Relaxed point defects in ZnTa2O6 (Pbcn)

Each is one defect in a periodic cell, named by the atoms that it adds and removes. Nearby atoms may have rearranged, and its site needn't be the most stable one. Unless it was free, the lattice is the bulk crystal's, which may come from another functional.

One interstitial C atom (CO96Ta32Zn16, charge +3, atomic moments summing to 0.8 μB), loosely relaxed in r2SCAN:
145
Lattice="0 0 -10.118 9.4142 0 -5.059 0 -17.1189 0" pbc="T T T"
Zn 7.057 -6.828 -13.869
Ta 9.407 -3.76 -13.894
O 8.176 -10.839 -13.263
O 8.325 -2.217 -13.137
O 8.094 -16.527 -13.009
O 8.282 -13.553 -13.045
O 8.184 -4.981 -12.998
O 8.331 -8.018 -12.924
O 5.93 -12.164 -12.36
O 5.645 -9.139 -12.443
O 5.831 -3.611 -12.256
O 6.028 -0.601 -12.284
O 5.802 -14.896 -12.133
O 5.958 -6.375 -12.146
Zn 6.908 -10.485 -11.854
Ta 4.599 -7.612 -11.557
Ta 2.384 -16.188 -11.38
Ta 7.058 -16.179 -11.387
Ta 4.734 -13.373 -11.371
Ta 9.393 -13.376 -11.391
Ta 7.049 -4.81 -11.367
Zn 4.717 -1.738 -11.373
Zn 9.411 -1.729 -11.385
Zn 2.448 -10.426 -11.345
O 3.644 -14.89 -10.603
O 8.32 -14.9 -10.615
O 3.467 -6.385 -10.624
O 8.143 -6.377 -10.585
O 3.486 -12.113 -10.483
O 8.193 -12.102 -10.515
O 3.764 -9.154 -10.473
O 3.589 -3.617 -10.483
O 8.277 -3.627 -10.473
O 3.4 -0.601 -10.473
O 8.092 -0.604 -10.473
O 8.132 -9.162 -10.163
C 6.807 -9.304 -10.122
O 6.058 -8.188 -9.899
O 1.332 -16.528 -9.765
O 6.03 -16.514 -9.752
O 1.121 -13.566 -9.753
O 5.862 -13.32 -9.779
O 1.04 -7.94 -9.662
O 1.233 -4.972 -9.736
O 5.936 -5.009 -9.72
O 1.307 -10.768 -9.593
O 1.083 -2.221 -9.622
O 5.791 -2.226 -9.62
O 6.21 -10.4 -9.503
Zn 0.003 -15.425 -8.858
Zn 9.401 -15.43 -8.87
Ta 2.318 -12.394 -8.867
Zn 2.34 -6.645 -8.88
Ta 4.712 -3.765 -8.858
Ta 9.406 -3.74 -8.857
Zn 4.691 -15.428 -8.846
Ta 7.196 -12.311 -8.82
Ta 0.036 -9.526 -8.847
Zn 7.217 -6.676 -8.769
Ta 2.347 -0.977 -8.843
Ta 7.057 -0.963 -8.846
Ta 4.487 -9.461 -8.695
O 3.618 -2.226 -8.079
O 8.329 -2.214 -8.077
O 8.316 -13.57 -8.006
O 3.589 -13.538 -8.003
O 3.411 -10.798 -8.013
O 8.226 -10.784 -7.987
O 3.675 -7.878 -8.014
O 3.464 -4.967 -7.951
O 3.377 -16.533 -7.947
O 8.088 -16.534 -7.946
O 8.206 -4.964 -7.922
O 8.433 -7.959 -7.843
O 5.929 -12.119 -7.283
O 1.228 -12.168 -7.227
O 5.719 -9.095 -7.232
O 1.113 -3.582 -7.2
O 5.826 -3.581 -7.205
O 1.316 -0.603 -7.23
O 6.017 -0.599 -7.228
O 1.076 -14.909 -7.106
O 5.793 -14.898 -7.133
O 0.943 -9.206 -7.118
O 1.244 -6.327 -7.105
O 6.004 -6.329 -7.117
Ta 4.711 -13.346 -6.384
Ta 0.043 -7.529 -6.355
Ta 2.351 -16.154 -6.327
Ta 7.045 -16.162 -6.327
Zn 2.266 -10.388 -6.262
Zn 7.061 -10.246 -6.327
Ta 4.743 -7.506 -6.294
Ta 2.377 -4.71 -6.303
Ta 7.052 -4.726 -6.291
Zn 4.701 -1.735 -6.323
Ta 9.402 -7.523 -6.218
O 3.613 -14.887 -5.589
O 8.332 -14.921 -5.569
O 3.407 -6.326 -5.575
O 8.198 -12.199 -5.495
O 3.639 -9.131 -5.513
O 8.128 -6.318 -5.481
O 3.487 -12.146 -5.446
O 8.388 -9.132 -5.38
O 3.585 -3.555 -5.422
O 8.293 -3.571 -5.419
O 3.389 -0.593 -5.422
O 8.087 -0.601 -5.425
O 1.325 -16.525 -4.698
O 6.025 -16.516 -4.696
O 5.821 -13.578 -4.741
O 1.119 -13.523 -4.708
O 0.946 -8.018 -4.686
O 5.718 -7.938 -4.715
O 1.229 -4.989 -4.678
O 5.908 -4.968 -4.694
O 5.969 -10.798 -4.635
O 1.089 -2.22 -4.565
O 5.795 -2.217 -4.558
O 1.26 -10.774 -4.525
Ta 7.092 -12.433 -3.91
Ta 4.65 -9.599 -3.938
Zn 4.693 -15.368 -3.822
Ta 2.373 -12.393 -3.807
Zn 2.249 -6.713 -3.838
Ta 4.719 -3.744 -3.762
Ta 2.364 -0.958 -3.8
Ta 7.063 -0.959 -3.799
Ta 0.146 -9.527 -3.592
O 3.427 -10.772 -3.049
O 3.59 -7.915 -2.984
O 3.627 -2.209 -3.012
O 3.404 -16.521 -2.896
O 3.599 -13.535 -2.913
O 3.474 -4.967 -2.903
O 1.251 -12.179 -2.161
O 1.336 -0.599 -2.168
O 1.104 -14.932 -2.051
O 1.129 -3.586 -2.15
O 1.118 -9.175 -2.033
O 1.275 -6.351 -2.003
Ta 0.046 -13.416 -1.291
Ta 2.348 -4.76 -1.281
Zn 0.012 -1.723 -1.257

One interstitial Ag atom (AgO96Ta32Zn16, charge +1), loosely relaxed in r2SCAN:
145
Lattice="0 0 -10.118 9.4142 0 -5.059 0 -17.1189 0" pbc="T T T"
Ta 7.116 -12.299 -13.931
O 8.083 -16.571 -13.081
O 8.359 -13.466 -13.103
O 8.153 -10.722 -13.135
O 8.336 -2.231 -13.113
O 8.386 -7.936 -13.026
O 8.191 -4.967 -13.028
O 5.962 -12.118 -12.288
O 5.733 -9.122 -12.311
O 5.834 -3.6 -12.291
O 6.007 -0.657 -12.311
O 5.975 -6.323 -12.173
O 5.768 -14.918 -12.142
Ta 7.016 -16.248 -11.478
Ta 4.751 -13.295 -11.404
Zn 7.081 -10.222 -11.439
Ta 4.697 -7.57 -11.416
Ta 9.409 -7.581 -11.412
Ta 7.069 -4.792 -11.385
Zn 4.699 -1.839 -11.385
Zn 9.41 -1.735 -11.355
Ta 2.481 -16.175 -11.311
O 8.342 -14.927 -11.002
O 3.665 -14.889 -10.574
O 3.438 -6.321 -10.631
O 8.145 -6.332 -10.626
O 8.213 -12.157 -10.483
O 3.485 -12.134 -10.515
O 3.655 -9.123 -10.505
O 8.397 -9.124 -10.495
O 3.584 -3.597 -10.504
O 8.296 -3.579 -10.498
O 3.395 -0.633 -10.488
O 8.068 -0.591 -10.448
O 1.332 -16.534 -9.765
O 5.99 -16.535 -9.752
O 5.818 -13.381 -9.755
O 1.045 -7.934 -9.754
O 5.723 -7.908 -9.781
O 1.232 -4.963 -9.754
O 5.942 -4.968 -9.752
O 1.151 -13.51 -9.699
O 5.976 -10.645 -9.676
O 5.77 -2.247 -9.655
O 1.292 -10.753 -9.628
O 1.064 -2.208 -9.648
Ag 7.594 -14.802 -8.994
Ta 2.395 -12.313 -8.851
Ta 7.046 -12.072 -8.87
Ta 0.034 -9.509 -8.867
Ta 4.658 -9.429 -8.86
Zn 2.344 -6.765 -8.867
Zn 7.056 -6.81 -8.868
Ta 0.003 -3.786 -8.862
Ta 4.679 -3.82 -8.859
Ta 6.987 -1.031 -8.851
Zn 0.01 -15.358 -8.848
Zn 4.653 -15.353 -8.828
Ta 2.323 -0.993 -8.836
O 3.457 -10.742 -8.097
O 8.12 -10.6 -8.089
O 3.607 -2.243 -8.111
O 8.308 -2.22 -8.091
O 3.39 -16.556 -7.964
O 3.623 -13.516 -7.967
O 3.658 -7.918 -7.961
O 8.412 -7.891 -7.964
O 3.463 -4.993 -7.973
O 8.194 -4.949 -7.972
O 8.087 -16.665 -7.841
O 8.305 -13.176 -7.822
O 1.166 -14.881 -7.151
O 1.259 -12.116 -7.225
O 5.912 -12.09 -7.226
O 1.047 -9.136 -7.235
O 5.741 -9.109 -7.248
O 1.134 -3.583 -7.232
O 5.819 -3.585 -7.232
O 1.319 -0.612 -7.226
O 5.986 -0.606 -7.228
O 5.802 -14.913 -7.1
O 1.266 -6.322 -7.1
O 5.976 -6.325 -7.108
Ta 2.378 -16.123 -6.354
Ta 7.078 -4.785 -6.357
Zn 4.704 -1.826 -6.354
Ta 0.044 -13.335 -6.328
Ta 4.73 -13.299 -6.311
Zn 2.349 -10.31 -6.328
Zn 7.051 -10.235 -6.3
Ta 4.714 -7.574 -6.32
Ta 2.338 -4.784 -6.318
Ta 6.995 -16.185 -6.234
O 3.646 -14.903 -5.567
O 8.328 -14.917 -5.609
O 3.44 -6.324 -5.562
O 8.149 -6.324 -5.563
O 3.495 -12.134 -5.435
O 8.245 -12.087 -5.4
O 3.676 -9.143 -5.443
O 8.399 -9.123 -5.424
O 3.585 -3.588 -5.434
O 8.276 -3.59 -5.423
O 3.427 -0.627 -5.447
O 8.067 -0.647 -5.425
O 1.368 -16.558 -4.761
O 5.993 -16.538 -4.655
O 1.151 -13.49 -4.72
O 5.868 -13.511 -4.703
O 1.052 -7.918 -4.717
O 5.745 -7.938 -4.713
O 1.227 -4.955 -4.689
O 5.947 -4.997 -4.699
O 1.28 -10.747 -4.554
O 5.99 -10.737 -4.585
O 5.785 -2.251 -4.583
O 1.103 -2.201 -4.56
Zn 4.677 -15.305 -3.79
Ta 2.35 -12.321 -3.782
Ta 4.705 -9.515 -3.815
Ta 0.057 -9.443 -3.813
Zn 2.362 -6.78 -3.803
Zn 7.063 -6.798 -3.808
Ta 4.734 -3.825 -3.816
Ta 0.005 -3.747 -3.805
Ta 2.462 -1.012 -3.837
Ta 7.076 -1.047 -3.81
Zn 0.372 -16.026 -3.287
O 3.453 -10.761 -3.037
O 3.642 -2.242 -3.006
O 3.397 -16.53 -2.899
O 3.602 -13.523 -2.919
O 3.669 -7.939 -2.921
O 3.47 -4.973 -2.924
O 1.056 -9.123 -2.168
O 1.12 -3.563 -2.16
O 1.301 -0.542 -2.241
O 1.283 -12.129 -2.127
O 1.271 -6.319 -2.04
O 1.171 -14.881 -1.942
Zn 2.356 -10.309 -1.275
Ta 0.004 -7.575 -1.263
Ta 2.344 -4.785 -1.287
Zn 0.027 -1.74 -1.291
Ta 0.047 -13.323 -1.221

One interstitial Ag atom (AgO96Ta32Zn16, charge +3, atomic moments summing to 1.9 μB), loosely relaxed in r2SCAN:
145
Lattice="0 0 -10.118 9.4142 0 -5.059 0 -17.1189 0" pbc="T T T"
O 8.109 -16.534 -13.064
O 8.15 -10.767 -13.142
O 8.328 -2.239 -13.112
O 8.286 -13.528 -13
O 8.375 -7.961 -13.011
O 8.183 -4.987 -13.018
O 5.928 -12.139 -12.294
O 5.725 -9.135 -12.297
O 5.835 -3.593 -12.288
O 6.022 -0.648 -12.293
O 5.973 -6.331 -12.162
O 5.8 -14.921 -12.139
Ta 7.056 -16.248 -11.522
Zn 7.093 -10.21 -11.451
Ta 4.701 -13.338 -11.434
Ta 4.702 -7.573 -11.404
Ta 9.399 -7.577 -11.407
Ta 7.054 -4.787 -11.376
Zn 4.669 -1.831 -11.378
O 3.605 -14.905 -10.667
O 8.311 -14.966 -10.616
O 3.437 -6.331 -10.62
O 8.142 -6.339 -10.611
O 3.481 -12.163 -10.503
O 8.21 -12.165 -10.462
O 3.647 -9.133 -10.493
O 8.391 -9.133 -10.471
O 3.586 -3.587 -10.492
O 8.292 -3.584 -10.484
O 3.391 -0.617 -10.466
O 8.042 -0.603 -10.483
O 5.84 -13.377 -9.769
O 5.713 -7.917 -9.761
O 1.33 -16.538 -9.739
O 5.965 -16.463 -9.733
O 1.117 -13.527 -9.709
O 5.967 -10.645 -9.673
O 1.043 -7.958 -9.744
O 1.233 -4.99 -9.741
O 5.936 -4.956 -9.746
O 1.276 -10.783 -9.626
O 1.063 -2.242 -9.636
O 5.784 -2.206 -9.639
Zn 4.372 -15.364 -8.915
Zn 0.051 -15.342 -8.852
Ag 7.06 -14.869 -8.854
Ta 2.388 -12.309 -8.863
Ta 7.06 -11.991 -8.854
Ta 0.025 -9.517 -8.857
Zn 2.339 -6.778 -8.862
Zn 7.06 -6.811 -8.855
Ta 7.06 -1.059 -8.854
Ta 4.632 -9.417 -8.845
Ta 0.002 -3.823 -8.849
Ta 4.686 -3.806 -8.84
Ta 2.317 -1.025 -8.848
O 3.447 -10.776 -8.092
O 3.619 -2.239 -8.088
O 8.337 -2.206 -8.07
O 8.156 -16.463 -7.977
O 3.595 -13.572 -7.991
O 8.153 -10.645 -8.035
O 3.473 -4.997 -7.968
O 8.185 -4.956 -7.963
O 3.373 -16.608 -7.924
O 8.28 -13.377 -7.94
O 3.645 -7.936 -7.94
O 8.407 -7.917 -7.949
O 1.25 -12.157 -7.2
O 5.911 -12.165 -7.247
O 1.032 -9.157 -7.223
O 5.729 -9.133 -7.238
O 1.126 -3.601 -7.223
O 5.829 -3.583 -7.225
O 1.302 -0.637 -7.223
O 6.079 -0.603 -7.226
O 5.811 -14.966 -7.092
O 1.058 -14.935 -7.053
O 1.265 -6.337 -7.096
O 5.978 -6.339 -7.098
Zn 4.707 -1.784 -6.359
Ta 2.354 -16.202 -6.325
Ta 0.017 -13.322 -6.342
Ta 4.689 -13.322 -6.307
Zn 2.353 -10.296 -6.325
Zn 7.027 -10.208 -6.258
Ta 4.721 -7.577 -6.302
Ta 2.354 -4.794 -6.325
Ta 7.067 -4.787 -6.333
Zn 0 -1.784 -6.291
Ta 7.066 -16.248 -6.187
O 3.65 -14.936 -5.597
O 8.323 -14.921 -5.57
O 3.442 -6.338 -5.553
O 3.457 -12.156 -5.45
O 8.147 -6.331 -5.548
O 8.193 -12.14 -5.415
O 3.674 -9.158 -5.427
O 8.396 -9.135 -5.413
O 3.58 -3.601 -5.426
O 8.285 -3.593 -5.42
O 3.405 -0.637 -5.427
O 8.1 -0.649 -5.416
O 1.335 -16.607 -4.726
O 1.113 -13.572 -4.659
O 5.835 -13.528 -4.709
O 5.746 -7.961 -4.699
O 1.061 -7.936 -4.711
O 1.234 -4.996 -4.681
O 5.938 -4.987 -4.69
O 6.013 -16.534 -4.645
O 1.259 -10.775 -4.557
O 5.971 -10.767 -4.568
O 1.088 -2.239 -4.562
O 5.794 -2.24 -4.596
Zn 4.657 -15.343 -3.798
Ta 2.319 -12.309 -3.787
Ta 7.061 -12.309 -3.796
Ta 4.682 -9.517 -3.793
Ta 0.073 -9.417 -3.805
Zn 2.367 -6.779 -3.788
Zn 7.06 -6.806 -3.796
Ta 0.021 -3.806 -3.809
Ta 4.705 -3.823 -3.801
Ta 7.061 -1.087 -3.796
Ta 2.39 -1.026 -3.802
Zn 0.334 -15.365 -3.735
O 3.43 -10.783 -3.024
O 3.644 -2.242 -3.014
O 3.378 -16.538 -2.911
O 3.591 -13.526 -2.941
O 3.663 -7.958 -2.907
O 3.473 -4.99 -2.909
O 1.059 -9.133 -2.158
O 1.121 -3.587 -2.158
O 1.316 -0.617 -2.184
O 1.226 -12.163 -2.147
O 1.103 -14.905 -1.984
O 1.27 -6.331 -2.03
Ta 2.354 -16.224 -1.266
Zn 2.353 -10.3 -1.267
Ta 2.353 -4.791 -1.266
Zn 0.038 -1.831 -1.272
Ta 0.007 -13.339 -1.217
Ta 0.005 -7.573 -1.247

One interstitial Ag atom (AgO96Ta32Zn16, charge -1), loosely relaxed in r2SCAN:
145
Lattice="0 0 -10.118 9.4142 0 -5.059 0 -17.1189 0" pbc="T T T"
Ta 7.073 -12.31 -13.907
O 8.088 -16.553 -13.09
O 8.317 -13.475 -13.052
O 8.13 -10.72 -13.114
O 8.332 -2.224 -13.133
O 8.375 -7.936 -13.009
O 8.179 -4.979 -13.031
O 5.915 -12.118 -12.297
O 5.72 -9.128 -12.296
O 5.827 -3.591 -12.282
O 6.008 -0.655 -12.33
O 5.967 -6.332 -12.159
O 5.782 -14.915 -12.138
Ta 7.026 -16.243 -11.488
Ta 2.411 -16.193 -11.357
Ta 4.707 -13.314 -11.408
Zn 7.068 -10.237 -11.422
Ta 4.694 -7.574 -11.4
Ta 9.406 -7.58 -11.397
Ta 7.068 -4.788 -11.389
Zn 4.702 -1.83 -11.379
O 8.347 -14.957 -10.903
O 3.635 -14.907 -10.601
O 3.434 -6.328 -10.62
O 8.146 -6.34 -10.609
O 3.432 -12.136 -10.511
O 8.204 -12.15 -10.468
O 3.642 -9.128 -10.492
O 8.388 -9.127 -10.479
O 3.582 -3.585 -10.494
O 8.294 -3.587 -10.494
O 3.397 -0.626 -10.484
O 8.076 -0.61 -10.489
O 5.976 -16.557 -9.782
O 1.326 -16.539 -9.757
O 5.751 -13.288 -9.777
O 5.709 -7.9 -9.761
O 5.968 -10.618 -9.665
O 1.038 -7.943 -9.738
O 1.238 -4.977 -9.734
O 5.94 -4.963 -9.742
O 1.067 -2.216 -9.657
O 1.107 -13.552 -9.637
O 1.262 -10.766 -9.606
O 5.794 -2.23 -9.642
Ag 7.33 -14.755 -8.952
Zn 4.591 -15.386 -8.865
Zn 0.027 -15.333 -8.851
Ta 2.378 -12.332 -8.858
Ta 7.046 -12.067 -8.853
Zn 2.339 -6.754 -8.865
Zn 7.056 -6.796 -8.859
Ta 0.005 -3.799 -8.861
Ta 2.323 -1.004 -8.854
Ta 7.05 -1.019 -8.865
Ta 0.01 -9.517 -8.85
Ta 4.645 -9.444 -8.846
Ta 4.703 -3.804 -8.845
O 3.445 -10.751 -8.085
O 8.118 -10.589 -8.053
O 3.615 -2.228 -8.099
O 8.32 -2.227 -8.089
O 3.385 -16.574 -7.955
O 3.611 -13.542 -7.981
O 3.461 -4.992 -7.98
O 8.177 -4.967 -7.975
O 8.18 -16.606 -7.9
O 3.647 -7.919 -7.947
O 8.409 -7.89 -7.95
O 8.33 -13.178 -7.823
O 1.256 -12.137 -7.188
O 5.904 -12.116 -7.211
O 1.035 -9.147 -7.22
O 5.726 -9.122 -7.231
O 1.118 -3.581 -7.221
O 5.815 -3.582 -7.211
O 1.313 -0.626 -7.237
O 6.033 -0.6 -7.25
O 1.146 -14.9 -7.114
O 5.776 -14.946 -7.072
O 1.26 -6.331 -7.094
O 5.967 -6.337 -7.096
Zn 4.713 -1.782 -6.359
Ta 2.37 -16.157 -6.348
Ta 7.058 -16.194 -6.267
Ta 0.028 -13.337 -6.316
Ta 4.713 -13.325 -6.316
Zn 2.341 -10.333 -6.325
Zn 7.037 -10.243 -6.276
Ta 4.705 -7.578 -6.311
Ta 2.353 -4.782 -6.332
Ta 7.072 -4.787 -6.342
Zn 0.008 -1.778 -6.309
O 3.621 -14.925 -5.566
O 8.319 -14.9 -5.596
O 3.438 -6.336 -5.548
O 8.149 -6.335 -5.546
O 3.454 -12.166 -5.439
O 8.214 -12.077 -5.376
O 3.662 -9.155 -5.432
O 8.388 -9.126 -5.411
O 3.576 -3.594 -5.431
O 8.273 -3.593 -5.425
O 3.411 -0.63 -5.436
O 8.093 -0.645 -5.442
O 1.337 -16.586 -4.748
O 6.021 -16.532 -4.686
O 5.839 -13.522 -4.683
O 1.051 -7.925 -4.702
O 5.734 -7.944 -4.7
O 1.232 -4.975 -4.68
O 5.946 -4.997 -4.676
O 1.079 -13.583 -4.632
O 1.254 -10.765 -4.552
O 5.968 -10.737 -4.572
O 1.098 -2.219 -4.562
O 5.786 -2.231 -4.601
Zn 4.695 -15.317 -3.801
Ta 2.336 -12.34 -3.78
Ta 0.046 -9.45 -3.799
Ta 4.683 -9.518 -3.8
Zn 2.356 -6.76 -3.794
Zn 7.054 -6.79 -3.802
Ta 0.013 -3.788 -3.801
Ta 4.729 -3.805 -3.813
Ta 2.406 -1.006 -3.813
Ta 7.076 -1.034 -3.825
Zn 0.326 -15.54 -3.577
O 3.585 -13.551 -2.963
O 3.439 -10.767 -3.033
O 3.638 -2.228 -3.014
O 3.39 -16.518 -2.912
O 3.658 -7.939 -2.909
O 3.467 -4.967 -2.917
O 1.054 -9.13 -2.154
O 1.11 -3.571 -2.151
O 1.331 -0.579 -2.204
O 1.276 -12.122 -2.119
O 1.266 -6.324 -2.03
O 1.144 -14.875 -1.947
Zn 2.35 -10.331 -1.266
Ta 0.006 -7.575 -1.252
Ta 2.36 -4.776 -1.28
Zn 0.03 -1.766 -1.306
Ta 0.03 -13.284 -1.197

One interstitial Ag atom (AgO96Ta32Zn16, atomic moments summing to 0.8 μB), relaxed in r2SCAN:
145
Lattice="0 0 -10.118 9.4142 0 -5.059 0 -17.1189 0" pbc="T T T"
Ta 7.073 -12.308 -13.906
O 8.087 -16.552 -13.085
O 8.317 -13.477 -13.052
O 8.132 -10.724 -13.12
O 8.332 -2.226 -13.13
O 8.376 -7.936 -13.012
O 8.182 -4.974 -13.027
O 5.919 -12.12 -12.292
O 5.719 -9.128 -12.298
O 5.83 -3.594 -12.284
O 6.008 -0.652 -12.325
O 5.969 -6.33 -12.162
O 5.779 -14.914 -12.139
Ta 7.027 -16.241 -11.483
Ta 2.412 -16.193 -11.354
Ta 4.71 -13.317 -11.405
Zn 7.07 -10.231 -11.428
Ta 4.695 -7.575 -11.403
Ta 9.406 -7.583 -11.4
Ta 7.065 -4.789 -11.385
Zn 4.702 -1.823 -11.378
O 8.348 -14.956 -10.893
O 3.637 -14.906 -10.6
O 3.433 -6.325 -10.624
O 8.143 -6.337 -10.615
O 8.2 -12.154 -10.47
O 3.437 -12.137 -10.512
O 3.641 -9.127 -10.495
O 8.388 -9.126 -10.481
O 3.584 -3.587 -10.494
O 8.297 -3.587 -10.495
O 3.397 -0.624 -10.482
O 8.074 -0.611 -10.488
O 5.982 -16.551 -9.776
O 1.326 -16.538 -9.755
O 5.757 -13.301 -9.772
O 5.708 -7.9 -9.764
O 1.115 -13.539 -9.655
O 5.969 -10.619 -9.668
O 1.038 -7.942 -9.741
O 1.236 -4.972 -9.74
O 5.939 -4.964 -9.745
O 1.067 -2.22 -9.652
O 1.265 -10.767 -9.607
O 5.793 -2.233 -9.64
Zn 4.593 -15.389 -8.866
Zn 0.025 -15.337 -8.851
Ag 7.343 -14.759 -8.933
Ta 2.381 -12.328 -8.854
Ta 7.041 -12.059 -8.856
Ta 0.013 -9.515 -8.853
Zn 2.338 -6.759 -8.866
Zn 7.055 -6.802 -8.86
Ta 0.001 -3.793 -8.861
Ta 2.324 -1.001 -8.852
Ta 7.05 -1.019 -8.864
Ta 4.641 -9.438 -8.849
Ta 4.698 -3.798 -8.848
O 3.444 -10.752 -8.087
O 8.111 -10.588 -8.057
O 3.616 -2.23 -8.098
O 8.321 -2.23 -8.087
O 3.386 -16.572 -7.953
O 3.609 -13.538 -7.974
O 3.647 -7.918 -7.95
O 8.41 -7.89 -7.953
O 3.464 -4.985 -7.974
O 8.181 -4.964 -7.972
O 8.181 -16.614 -7.896
O 8.329 -13.175 -7.832
O 1.255 -12.14 -7.191
O 5.903 -12.118 -7.214
O 1.035 -9.146 -7.223
O 5.724 -9.122 -7.234
O 1.121 -3.585 -7.223
O 5.82 -3.587 -7.216
O 1.315 -0.625 -7.235
O 6.033 -0.602 -7.247
O 1.144 -14.899 -7.117
O 5.773 -14.944 -7.069
O 1.261 -6.329 -7.095
O 5.97 -6.335 -7.096
Zn 4.712 -1.78 -6.356
Ta 2.371 -16.154 -6.348
Ta 7.054 -16.199 -6.267
Ta 0.023 -13.34 -6.317
Ta 4.714 -13.329 -6.313
Zn 2.341 -10.329 -6.324
Zn 7.034 -10.239 -6.275
Ta 4.707 -7.58 -6.312
Ta 2.349 -4.784 -6.329
Ta 7.07 -4.789 -6.34
Zn 0.011 -1.769 -6.307
O 3.621 -14.921 -5.56
O 8.319 -14.899 -5.599
O 3.436 -6.332 -5.553
O 8.147 -6.332 -5.55
O 3.454 -12.167 -5.438
O 8.212 -12.082 -5.379
O 3.661 -9.153 -5.433
O 8.388 -9.125 -5.413
O 3.578 -3.595 -5.43
O 8.277 -3.595 -5.426
O 3.411 -0.63 -5.435
O 8.091 -0.646 -5.437
O 1.337 -16.59 -4.751
O 6.022 -16.534 -4.684
O 5.84 -13.518 -4.685
O 1.051 -7.927 -4.705
O 5.734 -7.944 -4.701
O 1.231 -4.975 -4.682
O 5.942 -4.99 -4.682
O 1.082 -13.577 -4.639
O 1.252 -10.769 -4.554
O 5.968 -10.741 -4.572
O 1.097 -2.224 -4.56
O 5.786 -2.236 -4.596
Zn 4.694 -15.325 -3.801
Ta 2.331 -12.339 -3.782
Ta 4.681 -9.518 -3.801
Ta 0.046 -9.448 -3.8
Zn 2.356 -6.768 -3.796
Zn 7.055 -6.796 -3.802
Ta 0.009 -3.782 -3.802
Ta 4.724 -3.801 -3.811
Ta 2.409 -1.005 -3.813
Ta 7.075 -1.033 -3.82
Zn 0.33 -15.561 -3.57
O 3.435 -10.77 -3.037
O 3.639 -2.231 -3.011
O 3.388 -16.517 -2.911
O 3.579 -13.54 -2.944
O 3.658 -7.94 -2.911
O 3.47 -4.967 -2.915
O 1.052 -9.13 -2.157
O 1.113 -3.575 -2.154
O 1.333 -0.58 -2.202
O 1.274 -12.123 -2.116
O 1.268 -6.323 -2.031
O 1.141 -14.875 -1.949
Zn 2.35 -10.329 -1.267
Ta 0.006 -7.577 -1.254
Ta 2.357 -4.779 -1.278
Zn 0.03 -1.76 -1.305
Ta 0.026 -13.291 -1.2
